Relaxed structures from a DFT study of these cases:
- B in place of one W atom in the top plane of the W(110) surface
- B in place of one W atom 2.2 Å below the W(110) surface
- B in place of one W atom 4.4 Å below the W(110) surface

They can include metastable forms, forms that only their symmetry keeps from distorting, and reference structures, such as a clean host or a free molecule. Many lattices were held, and may come from another functional. Learned potentials proposed many of the starting structures, and made any amorphous part.

A slab (1 B and 47 W atoms), relaxed in rev-vdW-DF2 with the first 16 atoms held:
48
Lattice="7.7703 0 0 -2.5901 7.3259 0 0 0 24.7" pbc="T T F"
W 0 0 5.5
W 2.59 0.916 5.5
W 5.18 1.831 5.5
W 0 2.747 5.5
W 2.59 3.663 5.5
W 5.18 4.579 5.5
W 0 5.494 5.5
W 2.59 6.41 5.5
W 3.885 0 7.743
W 6.475 0.916 7.743
W 1.295 1.831 7.743
W 3.885 2.747 7.743
W -1.295 3.663 7.743
W 1.295 4.579 7.743
W 3.885 5.494 7.743
W -1.295 6.41 7.743
W 0 0.002 9.99
W 2.588 0.912 9.986
W 5.18 1.831 9.987
W 0.002 2.745 9.992
W 2.59 3.662 9.987
W 5.181 4.579 9.985
W 0.002 5.495 9.99
W 2.588 6.412 9.992
W 3.885 0.002 12.234
W 6.48 0.915 12.229
W 1.297 1.832 12.234
W 3.882 2.742 12.222
W -1.289 3.66 12.218
W 1.293 4.582 12.229
W 3.88 5.499 12.218
W -1.295 6.41 12.226
W 5.171 4.565 14.417
W 2.585 0.909 14.501
W 5.197 1.832 14.473
W 0.001 2.756 14.491
W 2.585 3.679 14.473
W -0.02 5.51 14.506
W 2.598 6.414 14.491
W -2.569 7.312 14.506
B -1.647 5.912 16.154
W 3.949 0.021 16.613
W 6.463 0.937 16.636
W 1.294 1.899 16.613
W 3.891 2.756 16.628
W 6.447 3.715 16.625
W 1.32 4.574 16.635
W 3.944 5.485 16.625

A slab (1 B and 47 W atoms), relaxed in rev-vdW-DF2 with the first 16 atoms held:
48
Lattice="7.7703 0 0 -2.5901 7.3259 0 0 0 24.7" pbc="T T F"
W 0 0 5.5
W 2.59 0.916 5.5
W 5.18 1.831 5.5
W 0 2.747 5.5
W 2.59 3.663 5.5
W 5.18 4.579 5.5
W 0 5.494 5.5
W 2.59 6.41 5.5
W 3.885 0 7.743
W 6.475 0.916 7.743
W 1.295 1.831 7.743
W 3.885 2.747 7.743
W -1.295 3.663 7.743
W 1.295 4.579 7.743
W 3.885 5.494 7.743
W -1.295 6.41 7.743
W 0 0.004 9.981
W 2.592 0.918 9.99
W 5.178 1.827 9.986
W -0.006 2.753 9.996
W 2.587 3.659 9.986
W 5.18 4.579 9.986
W 0.003 5.496 9.981
W 2.597 6.406 9.996
W 6.476 0.918 12.213
W 1.297 1.823 12.211
W 3.897 2.764 12.236
W 6.468 3.665 12.221
W 1.297 4.58 12.213
W 3.889 5.488 12.221
W -1.308 6.392 12.229
W 1.287 7.325 12.211
W -0.011 2.731 14.434
W -0.018 5.473 14.447
W 2.579 6.394 14.434
W 5.166 7.302 14.447
W 2.575 0.895 14.46
W 5.15 1.822 14.472
W 2.591 3.631 14.472
B 4.776 4.007 15.009
W 6.405 3.629 16.511
W 3.876 5.417 16.511
W 6.451 0.899 16.602
W 1.266 1.806 16.645
W 1.287 4.551 16.602
W -1.31 6.389 16.551
W 1.281 7.29 16.645
W 3.801 2.629 16.696

A slab (1 B and 47 W atoms), relaxed in rev-vdW-DF2 with the first 16 atoms held:
48
Lattice="7.7703 0 0 -2.5901 7.3259 0 0 0 24.7" pbc="T T F"
W 0 0 5.5
W 2.59 0.916 5.5
W 5.18 1.831 5.5
W 0 2.747 5.5
W 2.59 3.663 5.5
W 5.18 4.579 5.5
W 0 5.494 5.5
W 2.59 6.41 5.5
W 3.885 0 7.743
W 6.475 0.916 7.743
W 1.295 1.831 7.743
W 3.885 2.747 7.743
W -1.295 3.663 7.743
W 1.295 4.579 7.743
W 3.885 5.494 7.743
W -1.295 6.41 7.743
W 0.003 0.002 9.979
W 2.595 0.912 9.989
W 5.188 1.831 9.991
W -0.002 2.749 9.983
W 2.59 3.66 9.979
W 5.18 4.579 9.993
W 0.003 5.487 9.991
W 2.601 6.403 9.995
W 3.882 0.002 12.214
W 6.473 0.92 12.217
W 1.303 1.826 12.201
W 3.878 2.765 12.221
W 1.29 4.579 12.217
W 3.89 5.49 12.225
W -1.314 6.411 12.221
W 6.467 3.669 12.279
W 2.599 6.404 14.439
W 2.6 0.908 14.452
W 5.181 1.869 14.46
W 0.086 2.686 14.456
W 2.606 3.671 14.451
B 5.896 4.072 14.452
W -0.036 5.48 14.46
W 5.178 7.308 14.45
W 3.881 0.003 16.627
W 6.458 0.928 16.595
W 3.849 2.772 16.569
W 6.442 3.686 16.553
W 1.278 4.591 16.595
W 3.846 5.522 16.562
W -1.331 6.436 16.569
W 1.314 1.818 16.657

A slab (1 B and 47 W atoms), relaxed in rev-vdW-DF2 with the first 16 atoms held:
48
Lattice="7.7703 0 0 -2.5901 7.3259 0 0 0 24.7" pbc="T T F"
W 0 0 5.5
W 2.59 0.916 5.5
W 5.18 1.831 5.5
W 0 2.747 5.5
W 2.59 3.663 5.5
W 5.18 4.579 5.5
W 0 5.494 5.5
W 2.59 6.41 5.5
W 3.885 0 7.743
W 6.475 0.916 7.743
W 1.295 1.831 7.743
W 3.885 2.747 7.743
W -1.295 3.663 7.743
W 1.295 4.579 7.743
W 3.885 5.494 7.743
W -1.295 6.41 7.743
W 2.609 0.942 9.941
W 5.186 1.829 9.975
W -0.005 2.743 9.997
W 2.586 3.668 9.975
W 5.18 4.579 10.007
W -0.016 5.51 10.006
W 2.588 6.404 9.997
W -2.57 7.316 10.006
B -0.98 6.856 11.612
W 6.454 0.905 12.219
W 1.296 1.77 12.199
W 3.875 2.732 12.207
W 6.466 3.667 12.212
W 1.292 4.555 12.219
W 3.893 5.487 12.212
W 1.237 7.307 12.199
W 5.157 1.812 14.449
W -0.018 2.719 14.44
W 2.58 3.634 14.449
W 5.173 4.568 14.431
W -0.013 5.47 14.432
W 2.57 6.384 14.44
W 5.162 7.305 14.432
W 2.565 0.88 14.45
W 6.484 0.869 16.596
W 1.275 1.813 16.606
W 3.868 2.724 16.598
W 6.46 3.634 16.607
W 1.248 4.572 16.596
W 3.862 5.471 16.607
W -1.317 6.38 16.592
W 1.283 7.301 16.606

A slab (1 B and 47 W atoms), relaxed in rev-vdW-DF2 with the first 16 atoms held:
48
Lattice="7.7703 0 0 -2.5901 7.3259 0 0 0 24.7" pbc="T T F"
W 0 0 5.5
W 2.59 0.916 5.5
W 5.18 1.831 5.5
W 0 2.747 5.5
W 2.59 3.663 5.5
W 5.18 4.579 5.5
W 0 5.494 5.5
W 2.59 6.41 5.5
W 3.885 0 7.743
W 6.475 0.916 7.743
W 1.295 1.831 7.743
W 3.885 2.747 7.743
W -1.295 3.663 7.743
W 1.295 4.579 7.743
W 3.885 5.494 7.743
W -1.295 6.41 7.743
W 7.767 0.002 9.995
W 2.565 0.913 9.986
W 5.177 1.834 9.984
W -0.007 2.749 9.986
W 2.6 3.656 9.964
W 5.174 4.603 9.986
W 0.005 5.491 10.008
W 2.586 6.416 9.986
W 6.474 0.916 12.202
W 1.287 1.81 12.202
W 3.889 2.744 12.201
W -1.29 3.719 12.201
W 1.367 4.528 12.2
W 3.902 5.508 12.202
B -0.612 5.927 12.171
W 1.243 7.302 12.201
W 7.764 0.003 14.421
W 2.564 0.92 14.433
W 5.174 1.835 14.431
W -0.005 2.753 14.429
W 5.167 4.6 14.432
W -0.004 5.497 14.394
W 2.582 6.412 14.429
W 2.6 3.655 14.46
W 6.496 0.9 16.577
W 1.292 1.834 16.606
W 3.888 2.744 16.592
W -1.286 3.669 16.586
W 1.278 4.589 16.604
W 3.88 5.495 16.606
W -1.298 6.411 16.582
W 1.291 7.313 16.586
